Relaxed point defects in TaON (P21/c)

Each is one defect in a periodic cell, named by the atoms that it adds and removes. Nearby atoms may have rearranged, and its site needn't be the most stable one. Unless it was free, the lattice is the bulk crystal's, which may come from another functional.

One interstitial Ag atom (AgN32O32Ta32, charge +1), loosely relaxed in r2SCAN:
97
Lattice="-1.7299 0 10.2272 9.0779 0 5.1073 -0.8649 10.0696 5.1136" pbc="T T T"
Ta 0.617 0.202 1.574
N -0.14 3.749 2.649
O 1.593 0.847 3.332
Ta 0.356 2.3 4.018
O 2.081 3.382 4.307
N 3.862 1.224 4.971
N -0.58 3.8 5.215
N 4.388 3.795 5.203
N -0.607 8.834 5.244
O 1.203 1.633 5.88
O 6.17 1.654 5.868
O 1.213 6.627 5.863
Ta 2.908 2.74 6.189
Ta 7.877 2.761 6.195
Ta 2.935 7.706 6.197
Ta 4.948 0.23 6.504
Ta -0.073 0.238 6.579
Ta 4.923 5.238 6.556
Ta -0.057 5.263 6.559
O 1.646 4.143 6.884
O 6.619 4.15 6.879
O 1.49 8.939 7.056
N 3.466 1.276 7.51
N 8.303 1.317 7.602
N 3.442 6.3 7.555
N 3.938 8.785 7.73
N 3.947 3.733 7.761
N -1.022 3.755 7.773
N -1.1 8.785 7.814
O 0.792 0.915 8.42
O 5.718 0.868 8.445
O 0.767 5.912 8.449
O 5.738 5.898 8.445
Ta 2.471 4.804 8.759
Ta 7.456 4.807 8.768
Ta 2.464 9.809 8.785
Ta -0.53 2.339 9.127
Ta 4.497 2.304 9.103
Ta -0.503 7.324 9.135
Ta 4.482 7.325 9.089
O 6.194 3.39 9.431
O 6.182 8.418 9.413
O 1.217 3.386 9.45
O 1.196 8.431 9.488
N 3.058 1.229 10.073
N 7.963 1.229 10.145
N 2.999 6.271 10.101
N 7.961 6.256 10.117
N -1.478 3.846 10.31
N 3.527 3.828 10.319
N 3.527 8.839 10.288
N -1.456 8.846 10.354
Ag 1.244 0.248 10.693
O 5.313 1.653 11.008
O 0.326 6.681 11.007
O 5.295 6.686 10.99
O 0.109 1.94 11.176
Ta 7.014 2.746 11.332
Ta 2.06 7.747 11.298
Ta 6.995 7.761 11.32
Ta 2.043 2.841 11.356
Ta 4.073 0.217 11.65
Ta -0.939 5.275 11.679
Ta 4.051 5.274 11.666
O 5.755 4.171 11.982
O 0.815 4.251 11.992
O 0.804 9.185 11.983
O 5.757 9.206 11.969
N 2.551 1.3 12.641
N 7.525 1.296 12.693
N 2.561 6.319 12.679
N 7.55 6.331 12.669
N 3.168 8.739 12.816
N 3.094 3.766 12.881
N -1.881 8.792 12.908
O 4.882 5.917 13.549
O 4.858 0.867 13.551
O -0.114 5.903 13.565
Ta 1.74 9.813 13.705
Ta 1.601 4.821 13.887
Ta 6.573 4.825 13.871
Ta 6.53 9.846 13.929
Ta 3.608 2.29 14.207
Ta -1.364 7.325 14.234
Ta 3.619 7.31 14.235
O 5.317 3.397 14.535
O 0.39 8.366 14.499
O 5.316 8.417 14.554
N 7.079 1.221 15.248
N 2.145 6.242 15.236
N 7.097 6.283 15.227
N 2.7 8.813 15.394
O 4.446 6.659 16.117
Ta 6.154 7.779 16.451
O 4.894 9.194 17.101
N 6.667 6.327 17.79
Ta 5.711 9.846 19.008

One interstitial Ag atom (AgN32O32Ta32, charge +3), loosely relaxed in r2SCAN:
97
Lattice="-1.7299 0 10.2272 9.0779 0 5.1073 -0.8649 10.0696 5.1136" pbc="T T T"
Ta 0.601 0.251 1.559
N -0.132 3.771 2.668
O 1.59 0.887 3.342
Ta 0.355 2.314 4.035
O 2.078 3.418 4.331
N 3.884 1.26 4.956
N -0.587 3.824 5.229
N 4.395 3.829 5.215
N -0.607 8.868 5.249
O 1.21 1.644 5.894
O 6.166 1.692 5.896
O 1.225 6.661 5.893
Ta 2.905 2.77 6.193
Ta 7.883 2.789 6.217
Ta 2.965 7.633 6.197
Ta 4.963 0.243 6.516
Ta -0.077 0.252 6.588
Ta -0.058 5.273 6.581
Ta 4.952 5.252 6.578
O 1.654 4.165 6.895
O 6.628 4.182 6.897
O 1.428 9.027 7.038
N 3.473 1.295 7.515
N 8.3 1.34 7.614
N 3.451 6.291 7.576
N 3.901 8.784 7.747
N 3.961 3.744 7.768
N -1.013 3.763 7.78
N -1.089 8.802 7.818
O 0.79 0.915 8.449
O 5.707 0.881 8.467
O 0.773 5.932 8.457
O 5.743 5.919 8.468
Ta 2.472 4.823 8.771
Ta 7.463 4.835 8.783
Ta 2.447 9.826 8.829
Ta -0.526 2.325 9.126
Ta 4.504 2.343 9.106
Ta -0.509 7.336 9.144
Ta 4.488 7.346 9.109
O 6.19 3.396 9.429
O 6.177 8.443 9.436
O 1.212 3.421 9.465
O 1.197 8.442 9.479
N 2.976 1.26 10.087
N 3.009 6.282 10.116
N 7.972 6.284 10.138
N 7.96 1.247 10.158
N -1.456 3.847 10.327
N 3.537 3.839 10.328
N 3.523 8.859 10.311
N -1.454 8.861 10.363
Ag 1.493 0.162 10.887
O 5.296 1.667 11.008
O 0.335 6.68 11.011
O 5.298 6.708 11.015
O 0.165 1.828 11.106
Ta 7.018 2.762 11.342
Ta 2.035 2.89 11.336
Ta 2.062 7.741 11.304
Ta 7.001 7.78 11.337
Ta 4.136 0.219 11.675
Ta -0.941 5.292 11.694
Ta 4.075 5.291 11.679
O 0.793 4.228 12.016
O 5.755 4.176 12
O 0.789 9.177 11.997
O 5.759 9.23 11.988
N 2.498 1.28 12.578
N 7.514 1.305 12.7
N 2.572 6.314 12.69
N 7.544 6.341 12.688
N 3.152 8.742 12.819
N 3.099 3.747 12.897
N -1.882 8.808 12.919
O 4.832 0.886 13.57
O 4.887 5.927 13.565
O -0.088 5.961 13.581
Ta 1.729 9.847 13.666
Ta 1.601 4.831 13.897
Ta 6.593 4.839 13.885
Ta 6.535 9.863 13.941
Ta 3.64 2.333 14.247
Ta 3.641 7.322 14.231
Ta -1.371 7.351 14.254
O 5.316 3.426 14.568
O 5.312 8.439 14.569
O 0.367 8.457 14.587
N 2.164 6.269 15.245
N 7.094 6.291 15.246
N 7.054 1.255 15.254
N 2.691 8.878 15.401
O 4.442 6.695 16.129
Ta 6.167 7.784 16.462
O 4.894 9.198 17.13
N 6.671 6.342 17.81
Ta 5.713 9.86 19.027

One interstitial Ag atom (AgN32O32Ta32, charge +2, atomic moments summing to 0.9 μB), loosely relaxed in r2SCAN:
97
Lattice="-1.7299 0 10.2272 9.0779 0 5.1073 -0.8649 10.0696 5.1136" pbc="T T T"
Ta 0.599 0.208 1.576
N -0.139 3.752 2.654
O 1.587 0.861 3.335
Ta 0.35 2.301 4.025
O 2.075 3.395 4.314
N 3.865 1.233 4.97
N -0.589 3.803 5.218
N 4.388 3.803 5.2
N -0.607 8.84 5.245
O 1.202 1.631 5.881
O 6.171 1.661 5.869
O 1.214 6.641 5.875
Ta 2.903 2.751 6.181
Ta 7.879 2.765 6.197
Ta 2.95 7.657 6.193
Ta 4.96 0.231 6.496
Ta -0.078 0.237 6.577
Ta 4.933 5.234 6.56
Ta -0.061 5.26 6.565
O 1.644 4.147 6.884
O 6.621 4.156 6.879
O 1.457 8.99 7.043
N 3.473 1.283 7.505
N 8.296 1.322 7.605
N 3.441 6.286 7.559
N 3.917 8.776 7.724
N 3.948 3.731 7.756
N -1.021 3.752 7.773
N -1.103 8.784 7.815
O 0.798 0.911 8.42
O 0.766 5.913 8.449
O 5.737 5.899 8.449
O 5.708 0.863 8.451
Ta 2.467 4.8 8.762
Ta 7.456 4.812 8.769
Ta 2.458 9.822 8.794
Ta -0.526 2.329 9.117
Ta 4.5 2.317 9.097
Ta -0.508 7.319 9.135
Ta 4.483 7.327 9.09
O 6.191 3.385 9.425
O 6.181 8.421 9.416
O 1.217 3.39 9.454
O 1.195 8.43 9.47
N 7.956 1.229 10.147
N 3.028 1.253 10.085
N 3.001 6.27 10.101
N 7.963 6.259 10.121
N -1.457 3.829 10.318
N 3.535 3.83 10.317
N 3.527 8.844 10.284
N -1.461 8.843 10.356
Ag 1.309 0.168 10.699
O 5.297 1.655 11.006
O 0.33 6.673 11.003
O 5.294 6.691 10.994
O 0.166 1.86 11.145
Ta 7.009 2.745 11.332
Ta 2.062 7.736 11.285
Ta 6.994 7.759 11.322
Ta 2.057 2.848 11.352
Ta 4.082 0.216 11.663
Ta -0.938 5.274 11.683
Ta 4.059 5.276 11.667
O 0.805 4.225 11.999
O 5.755 4.172 11.984
O 0.799 9.175 11.981
O 5.758 9.21 11.969
N 2.543 1.294 12.633
N 7.519 1.294 12.692
N 2.561 6.316 12.678
N 7.544 6.328 12.673
N 3.168 8.731 12.802
N 3.101 3.764 12.882
N -1.883 8.792 12.91
O 4.854 0.867 13.557
O -0.102 5.928 13.565
O 4.882 5.918 13.553
Ta 1.759 9.832 13.654
Ta 1.601 4.818 13.882
Ta 6.578 4.821 13.875
Ta 6.525 9.846 13.932
Ta 3.613 2.294 14.209
Ta -1.375 7.324 14.238
Ta 3.627 7.307 14.226
O 5.321 3.401 14.54
O 0.386 8.389 14.532
O 5.307 8.421 14.558
N 2.152 6.248 15.236
N 7.095 6.273 15.233
N 7.081 1.229 15.251
N 2.678 8.849 15.387
O 4.438 6.671 16.117
Ta 6.152 7.777 16.454
O 4.889 9.192 17.108
N 6.666 6.326 17.794
Ta 5.711 9.847 19.011

One interstitial F atom (FN32O32Ta32, charge +1), loosely relaxed in r2SCAN:
97
Lattice="-1.7299 0 10.2272 9.0779 0 5.1073 -0.8649 10.0696 5.1136" pbc="T T T"
Ta 0.804 0.179 1.456
N -0.181 3.701 2.677
O 1.624 0.862 3.329
Ta 0.361 2.244 4.026
O 2.091 3.374 4.348
N 3.896 1.206 5
N -0.598 3.768 5.229
N 4.438 3.768 5.219
N -0.599 8.811 5.227
O 1.203 1.603 5.878
O 6.174 1.625 5.931
O 1.184 6.646 5.893
Ta 2.925 2.704 6.21
Ta 2.88 7.742 6.239
Ta 7.813 2.649 6.256
Ta -0.068 0.185 6.533
Ta 4.883 0.175 6.571
Ta -0.046 5.215 6.551
Ta 4.908 5.242 6.575
O 1.643 4.096 6.89
O 6.622 4.132 6.887
O 1.622 9.131 6.925
N 8.382 1.235 7.553
N 3.416 1.251 7.557
N 3.424 6.288 7.572
N -1.07 3.684 7.833
N 3.952 3.712 7.762
N -1.049 8.708 7.79
N 3.937 8.757 7.788
O 0.783 0.85 8.407
O 5.73 0.854 8.435
O 0.784 5.873 8.415
O 5.733 5.891 8.448
Ta 2.448 4.765 8.754
Ta 7.424 4.784 8.774
Ta 2.454 9.796 8.792
Ta -0.451 2.179 9.05
Ta 4.483 2.261 9.104
Ta 4.45 7.296 9.122
Ta -0.524 7.226 9.16
O 6.189 3.355 9.421
O 6.167 8.409 9.444
O 1.183 3.354 9.457
O 1.169 8.413 9.458
N 3.01 1.194 10.111
N 7.964 1.202 10.101
N -1.574 5.436 10.122
N 2.935 6.241 10.105
N 7.969 6.236 10.081
N 3.493 3.768 10.303
N 3.492 8.804 10.339
N -1.485 8.819 10.353
F -1.107 3.355 10.676
O 0.405 1.486 10.967
O 5.295 1.612 11.011
O 5.269 6.645 10.981
O 0.261 6.716 11.073
Ta 2.071 2.654 11.311
Ta 7.011 2.7 11.333
Ta 1.993 7.751 11.338
Ta 7.001 7.751 11.312
Ta 3.956 5.251 11.614
Ta 4.027 0.199 11.685
O 5.706 4.14 11.901
Ta -0.791 5.149 11.908
O 0.769 9.176 12.014
O 5.731 9.154 12.004
O 0.827 4.056 12.078
N 7.537 1.22 12.647
N 7.561 6.267 12.585
N 2.571 1.256 12.691
N 2.478 6.292 12.676
N 3.139 3.71 12.879
N -1.902 8.773 12.914
N 3.062 8.755 12.891
O 4.747 5.941 13.446
O 4.884 0.88 13.577
O -0.065 5.893 13.631
Ta 6.413 4.927 13.659
Ta 1.669 4.755 13.932
Ta 1.602 9.806 13.891
Ta 6.56 9.778 13.892
Ta 3.64 2.274 14.226
Ta -1.381 7.317 14.234
Ta 3.544 7.335 14.256
O 5.469 3.395 14.594
O 0.327 8.415 14.568
O 5.227 8.479 14.594
N 6.716 6.544 14.955
N 7.121 1.216 15.222
N 2.11 6.226 15.255
N 2.614 8.813 15.463
O 4.378 6.681 16.14
Ta 6.091 7.805 16.486
O 4.843 9.182 17.151
N 6.714 6.297 17.733
Ta 5.703 9.82 19.015

One interstitial F atom (FN32O32Ta32, charge +3), loosely relaxed in r2SCAN:
97
Lattice="-1.7299 0 10.2272 9.0779 0 5.1073 -0.8649 10.0696 5.1136" pbc="T T T"
Ta 0.828 0.214 1.443
N -0.168 3.721 2.691
O 1.646 0.864 3.321
Ta 0.375 2.234 4.033
O 2.102 3.362 4.351
N 3.912 1.22 4.992
N -0.59 3.753 5.234
N 4.453 3.763 5.226
N -0.608 8.828 5.234
O 1.198 1.585 5.878
O 6.188 1.627 5.93
O 1.165 6.664 5.932
Ta 2.915 2.7 6.208
Ta 2.888 7.745 6.231
Ta 7.821 2.65 6.268
Ta -0.07 0.145 6.539
Ta 4.882 0.178 6.559
Ta -0.062 5.212 6.579
Ta 4.904 5.231 6.588
O 1.633 4.11 6.884
O 6.643 4.152 6.885
O 1.649 9.163 6.897
N 3.415 1.239 7.544
N 8.395 1.255 7.559
N 3.415 6.296 7.578
N -1.077 3.699 7.824
N 3.947 3.705 7.752
N -1.005 8.781 7.774
N 3.964 8.767 7.772
O 0.781 0.834 8.388
O 5.73 0.834 8.427
O 0.746 5.859 8.449
O 5.729 5.885 8.456
Ta 2.458 4.761 8.75
Ta 7.42 4.786 8.788
Ta 2.512 9.851 8.752
Ta -0.434 2.188 9.05
Ta 4.485 2.253 9.092
Ta 4.452 7.305 9.116
Ta -0.385 7.383 9.067
O 6.208 3.324 9.399
O 1.189 3.363 9.448
O 1.212 8.394 9.373
O 6.174 8.415 9.44
N 7.983 1.125 10.103
N 3.009 1.196 10.098
N 2.922 6.246 10.099
N 7.95 6.227 10.139
N 3.506 3.771 10.287
N -1.516 8.658 10.326
N 3.472 8.807 10.326
F -1.113 3.399 10.665
O 0.417 1.519 10.95
O 5.303 1.612 10.995
O 0.229 6.63 10.994
O 5.265 6.654 10.972
Ta 2.087 2.664 11.298
Ta 7.024 2.675 11.309
Ta 1.998 7.724 11.334
Ta 6.995 7.763 11.308
Ta 3.942 5.264 11.595
Ta 4.026 0.207 11.666
O 5.716 4.145 11.857
Ta -0.743 5.166 12.03
O 0.749 9.13 11.978
O 5.738 9.152 12
O 0.84 4.047 12.097
N 7.561 1.231 12.641
N 2.587 1.271 12.682
N 2.454 6.287 12.671
N 7.545 6.34 12.697
N 3.159 3.718 12.874
N 3.057 8.744 12.87
N -1.91 8.794 12.922
O 4.735 5.941 13.401
O 4.896 0.901 13.57
Ta 6.386 4.872 13.573
O -0.06 5.895 13.687
Ta 1.603 9.802 13.88
Ta 6.54 9.767 13.88
Ta 1.697 4.74 13.953
Ta 3.658 2.287 14.228
Ta 3.539 7.337 14.24
Ta -1.403 7.344 14.281
O 5.484 3.415 14.595
O 0.327 8.407 14.558
O 5.23 8.448 14.588
N 6.48 6.314 15.106
N 7.135 1.24 15.217
N 2.125 6.223 15.262
N 7.299 5.439 15.365
N 2.622 8.815 15.444
O 4.388 6.675 16.149
Ta 6.046 7.827 16.546
O 4.842 9.214 17.152
N 6.713 6.331 17.794
Ta 5.699 9.85 19.024

One interstitial F atom (FN32O32Ta32, charge +2, atomic moments summing to 0.7 μB), loosely relaxed in r2SCAN:
97
Lattice="-1.7299 0 10.2272 9.0779 0 5.1073 -0.8649 10.0696 5.1136" pbc="T T T"
Ta 0.815 0.196 1.451
N -0.179 3.706 2.687
O 1.63 0.86 3.328
Ta 0.367 2.24 4.032
O 2.095 3.369 4.351
N 3.899 1.21 4.996
N -0.595 3.763 5.232
N 4.444 3.766 5.222
N -0.604 8.82 5.231
O 1.199 1.598 5.881
O 6.178 1.625 5.931
O 1.177 6.65 5.909
Ta 2.921 2.703 6.211
Ta 2.884 7.743 6.235
Ta 7.814 2.646 6.261
Ta -0.069 0.17 6.538
Ta 4.879 0.174 6.565
Ta -0.052 5.214 6.559
Ta 4.908 5.238 6.579
O 1.638 4.105 6.891
O 6.632 4.141 6.885
O 1.631 9.144 6.912
N 3.415 1.246 7.552
N 8.387 1.242 7.557
N 3.419 6.292 7.575
N -1.07 3.692 7.827
N 3.951 3.71 7.758
N -1.031 8.741 7.787
N 3.947 8.761 7.781
O 0.782 0.843 8.403
O 5.728 0.845 8.432
O 0.759 5.874 8.441
O 5.73 5.889 8.45
Ta 2.454 4.762 8.755
Ta 7.419 4.785 8.78
Ta 2.474 9.815 8.774
Ta -0.442 2.183 9.051
Ta 4.483 2.258 9.099
Ta -0.473 7.302 9.104
Ta 4.449 7.3 9.119
O 6.196 3.34 9.411
O 1.173 8.395 9.419
O 6.168 8.412 9.441
O 1.185 3.361 9.455
N 3.009 1.194 10.107
N 7.97 1.175 10.105
N 2.929 6.241 10.103
N 7.961 6.234 10.103
N -1.663 5.435 10.186
N 3.5 3.769 10.296
N -1.497 8.764 10.346
N 3.475 8.803 10.331
F -1.11 3.374 10.674
O 0.409 1.502 10.961
O 5.298 1.613 11.005
O 5.267 6.65 10.976
O 0.244 6.682 11.039
Ta 2.08 2.657 11.307
Ta 7.016 2.688 11.322
Ta 1.985 7.735 11.334
Ta 6.996 7.758 11.307
Ta 3.951 5.257 11.606
Ta 4.026 0.202 11.678
O 5.712 4.144 11.88
Ta -0.774 5.146 11.967
O 0.761 9.16 11.999
O 5.736 9.155 12.001
O 0.836 4.052 12.088
N 7.546 1.225 12.647
N 7.563 6.302 12.627
N 2.574 1.26 12.69
N 2.471 6.288 12.673
N 3.15 3.712 12.877
N 3.059 8.748 12.88
N -1.906 8.782 12.919
O 4.749 5.943 13.427
O 4.889 0.888 13.575
Ta 6.404 4.894 13.616
O -0.062 5.895 13.653
Ta 1.682 4.749 13.941
Ta 1.603 9.803 13.886
Ta 6.548 9.781 13.891
Ta 3.645 2.277 14.228
Ta 3.546 7.335 14.247
Ta -1.39 7.327 14.253
O 5.478 3.405 14.593
O 0.328 8.411 14.565
O 5.233 8.465 14.59
N 6.65 6.443 15.006
N 7.127 1.227 15.221
N 2.12 6.226 15.258
N 2.62 8.813 15.454
O 4.394 6.676 16.138
Ta 6.074 7.818 16.511
O 4.844 9.195 17.15
N 6.715 6.31 17.757
Ta 5.701 9.833 19.019

One interstitial F atom (FN64O64Ta64, charge -1), relaxed in r2SCAN:
193
Lattice="-8.213 0 -10.2209 9.9429 -10.0696 -0.0063 -9.9429 -10.0696 0.0063" pbc="T T T"
N -7.912 -16.359 -10.101
N -12.919 -11.313 -10.101
N -7.97 -11.286 -10.109
N -2.967 -11.277 -10.114
N -12.884 -6.285 -10.116
N -7.95 -6.266 -10.102
N -2.978 -6.268 -10.1
N -7.934 -1.238 -10.109
F -5.164 -15.319 -9.869
O -6.163 -18.535 -9.476
O -11.133 -13.472 -9.426
O -1.169 -13.461 -9.428
O -11.136 -8.436 -9.428
O -6.177 -8.42 -9.418
O -1.195 -8.43 -9.433
O -6.169 -3.402 -9.422
O -6.254 -13.311 -9.346
Ta -9.418 -17.396 -9.107
Ta -14.4 -12.363 -9.101
Ta -9.42 -12.376 -9.108
Ta -4.457 -12.359 -9.104
Ta -14.455 -7.289 -9.143
Ta -9.432 -7.33 -9.111
Ta -4.458 -7.327 -9.102
Ta -9.421 -2.29 -9.106
Ta -2.459 -14.873 -8.788
Ta -12.406 -9.838 -8.762
Ta -7.429 -9.844 -8.757
Ta -2.457 -9.84 -8.765
Ta 2.513 -9.843 -8.775
Ta -7.43 -4.811 -8.759
Ta -2.457 -4.811 -8.76
Ta -7.372 -14.908 -8.732
O -10.698 -15.983 -8.44
O -10.684 -10.955 -8.443
O -15.66 -10.945 -8.438
O -5.697 -10.894 -8.441
O -0.739 -10.94 -8.445
O -10.686 -5.906 -8.447
O -5.72 -5.912 -8.433
O -5.927 -16.318 -8.093
N -8.881 -13.844 -7.774
N -3.958 -13.828 -7.775
N -13.887 -8.753 -7.778
N -8.91 -8.785 -7.762
N -3.936 -8.78 -7.756
N 1.042 -8.782 -7.769
N -8.903 -3.745 -7.76
N -3.939 -3.745 -7.759
N -3.435 -16.375 -7.574
N -8.384 -11.372 -7.553
N -3.411 -11.363 -7.555
N 1.562 -11.356 -7.555
N -8.388 -6.326 -7.551
N -8.432 -16.396 -7.527
N -13.358 -11.351 -7.547
N -3.415 -6.322 -7.545
O -6.587 -14.24 -6.867
O -1.638 -14.228 -6.886
O -11.581 -9.198 -6.874
O -6.612 -9.197 -6.854
O -1.632 -9.193 -6.872
O 3.348 -9.177 -6.881
O -6.606 -4.16 -6.867
O -1.635 -4.152 -6.879
Ta -14.834 -10.286 -6.552
Ta -9.864 -10.304 -6.557
Ta -4.893 -10.295 -6.55
Ta 0.08 -10.294 -6.558
Ta -9.866 -5.259 -6.559
Ta -4.901 -15.386 -6.53
Ta -9.878 -15.334 -6.545
Ta -4.895 -5.263 -6.548
Ta -2.896 -17.847 -6.223
Ta -7.858 -12.828 -6.211
Ta -2.901 -12.826 -6.214
Ta 2.08 -12.809 -6.211
Ta -7.87 -7.778 -6.201
Ta -2.898 -7.781 -6.199
Ta 2.084 -7.774 -6.197
Ta -2.9 -2.74 -6.205
O -11.128 -11.713 -5.886
O -6.148 -11.723 -5.897
O -1.182 -11.713 -5.893
O -11.128 -6.674 -5.895
O -6.158 -6.678 -5.883
O -1.191 -6.678 -5.88
O -6.152 -1.632 -5.887
O -6.193 -16.721 -5.724
N -4.37 -18.908 -5.21
N -9.336 -13.876 -5.21
N -4.368 -13.885 -5.2
N 0.594 -13.872 -5.217
N -9.345 -8.847 -5.213
N -4.378 -8.841 -5.2
N 0.605 -8.837 -5.212
N -4.375 -3.806 -5.207
N -3.838 -16.349 -4.988
N -8.817 -11.312 -5.004
N -3.844 -11.302 -5.002
N 1.121 -11.297 -4.999
N -8.824 -6.261 -5.001
N -3.852 -6.268 -4.995
N 1.113 -6.265 -4.984
N -3.848 -1.227 -4.999
O -2.063 -18.501 -4.327
O -7.028 -13.481 -4.32
O -2.064 -13.469 -4.325
O 2.898 -13.446 -4.33
O -7.05 -8.418 -4.295
O -2.068 -8.436 -4.317
O 2.905 -8.449 -4.296
O -2.069 -3.399 -4.321
Ta -5.326 -17.395 -3.965
Ta -10.298 -12.372 -4
Ta -5.314 -12.375 -4.002
Ta -0.359 -12.36 -4.001
Ta -10.296 -7.329 -4.002
Ta -5.335 -7.318 -3.984
Ta -0.357 -7.329 -3.994
Ta -5.325 -2.292 -3.994
Ta 1.64 -14.867 -3.664
Ta -8.292 -9.867 -3.657
Ta 6.621 -9.845 -3.66
Ta -3.32 -14.88 -3.646
Ta -3.335 -9.846 -3.647
Ta 1.645 -9.847 -3.647
Ta -3.337 -4.817 -3.642
Ta 1.648 -4.814 -3.646
O -6.573 -10.962 -3.354
O -6.571 -5.856 -3.363
O -6.591 -15.991 -3.274
O -1.607 -15.986 -3.334
O 3.355 -10.953 -3.325
O -11.555 -10.949 -3.331
O -1.617 -10.948 -3.335
O -1.614 -5.917 -3.329
N 0.16 -13.812 -2.654
N -9.77 -8.787 -2.662
N -4.819 -8.789 -2.651
N 0.167 -8.783 -2.651
N 0.17 -3.759 -2.659
N -4.805 -3.75 -2.651
N -4.801 -13.826 -2.644
N 5.144 -8.792 -2.645
N 0.701 -16.393 -2.452
N 5.663 -11.353 -2.451
N -4.271 -16.393 -2.427
N -9.257 -11.379 -2.448
N -4.273 -11.371 -2.443
N 0.685 -11.358 -2.439
N -4.287 -6.323 -2.443
N 0.693 -6.331 -2.436
O -2.491 -14.235 -1.76
O 2.463 -14.199 -1.788
O -7.523 -9.334 -1.762
O -2.503 -9.202 -1.763
O 2.47 -9.199 -1.751
O 7.452 -9.193 -1.772
O -2.486 -4.163 -1.769
O 2.473 -4.166 -1.756
Ta -5.755 -15.337 -1.423
Ta -0.768 -15.338 -1.437
Ta -10.718 -10.296 -1.438
Ta -5.76 -10.309 -1.439
Ta -0.795 -10.292 -1.445
Ta 4.191 -10.297 -1.439
Ta -5.806 -5.253 -1.42
Ta -0.784 -5.269 -1.442
Ta 1.239 -17.873 -1.137
Ta -3.754 -12.819 -1.091
Ta 1.206 -12.797 -1.081
Ta 6.215 -12.804 -1.113
Ta -3.774 -7.773 -1.093
Ta 1.215 -7.781 -1.09
Ta 6.192 -7.782 -1.094
Ta 1.215 -2.751 -1.097
O -6.899 -6.976 -1.035
O -2.033 -16.745 -0.769
O -7.002 -11.749 -0.77
O -2.039 -11.726 -0.778
O 2.931 -11.714 -0.776
O -2.034 -6.688 -0.782
O 2.924 -6.676 -0.759
O -2.028 -1.63 -0.768
N -0.268 -18.926 -0.097
N -5.231 -13.881 -0.086
N -0.242 -13.902 -0.09
N 4.786 -13.818 -0.125
N -5.231 -8.864 -0.089
N -0.262 -8.84 -0.098
N 4.705 -8.83 -0.094
N -0.261 -3.811 -0.097

One interstitial C atom (CN32O32Ta32, charge +2), loosely relaxed in r2SCAN:
97
Lattice="-1.7299 0 10.2272 9.0779 0 5.1073 -0.8649 10.0696 5.1136" pbc="T T T"
Ta 0.754 0.061 1.572
N -0.185 3.746 2.661
O 1.552 0.743 3.495
Ta 0.355 2.282 3.988
O 2.077 3.368 4.298
N 3.841 1.23 5.017
N -0.607 3.81 5.178
N 4.379 3.81 5.209
N -0.636 8.893 5.196
O 6.135 1.64 5.905
O 1.136 1.681 5.933
O 1.158 6.733 5.918
Ta 2.883 2.739 6.207
Ta 2.904 7.771 6.201
Ta 7.759 2.767 6.267
Ta -0.075 0.168 6.479
Ta -0.089 5.275 6.529
Ta 4.872 0.209 6.566
Ta 4.864 5.269 6.568
O 1.611 4.155 6.87
O 6.569 4.169 6.91
O 1.653 9.272 6.857
N 8.37 1.264 7.531
N 3.392 1.283 7.566
N 3.39 6.328 7.56
N -1.094 3.785 7.666
N 3.923 3.744 7.763
N -1.048 8.741 7.767
N 3.929 8.786 7.756
O 0.78 0.809 8.387
O 5.707 5.919 8.448
O 5.693 0.859 8.452
O 0.72 5.852 8.455
Ta -0.354 2.315 8.729
Ta 2.465 4.815 8.769
Ta 7.426 4.82 8.771
Ta 2.451 9.843 8.803
Ta 4.42 2.281 9.114
Ta -0.51 7.275 9.13
Ta 4.463 7.341 9.1
O 1.238 3.341 9.438
O 6.152 3.379 9.406
O 1.221 8.35 9.395
O 6.184 8.446 9.403
N 2.918 1.218 10.143
N 7.954 1.214 10.058
N 2.989 6.257 10.112
N 7.947 6.284 10.112
N 3.511 3.806 10.328
N -1.486 8.794 10.298
N 3.505 8.839 10.319
N -1.361 3.728 10.433
C -0.857 2.407 10.643
O 5.254 1.632 10.977
O 0.31 6.687 11.013
O 5.282 6.693 10.998
Ta 6.956 2.736 11.245
Ta 2.036 7.755 11.314
Ta 6.966 7.771 11.295
Ta 2.076 2.777 11.375
O 0.093 1.927 11.514
Ta 4.012 0.215 11.677
Ta -0.914 5.284 11.747
Ta 4.036 5.266 11.665
O 5.714 4.154 11.973
O 0.832 4.253 11.998
O 0.781 9.172 11.952
O 5.731 9.198 11.98
N 7.479 1.232 12.533
N 2.538 1.295 12.699
N 2.565 6.319 12.683
N 7.496 6.32 12.667
N 3.106 3.749 12.893
N -1.905 8.786 12.87
N 3.083 8.769 12.876
O 4.887 0.902 13.563
O -0.123 5.921 13.598
O 4.872 5.89 13.559
Ta 1.604 4.815 13.893
Ta 6.55 4.805 13.852
Ta 1.616 9.817 13.868
Ta 6.532 9.841 13.868
Ta 3.591 2.288 14.24
Ta 3.599 7.32 14.231
Ta -1.384 7.352 14.239
O 0.335 8.432 14.546
O 5.302 8.4 14.546
O 5.36 3.365 14.574
N 7.34 1.385 15.246
N 2.102 6.273 15.24
N 7.101 6.171 15.25
N 2.66 8.836 15.432
O 4.418 6.661 16.119
Ta 6.117 7.757 16.435
O 4.871 9.185 17.121
N 6.657 6.337 17.802
Ta 5.728 9.886 18.938
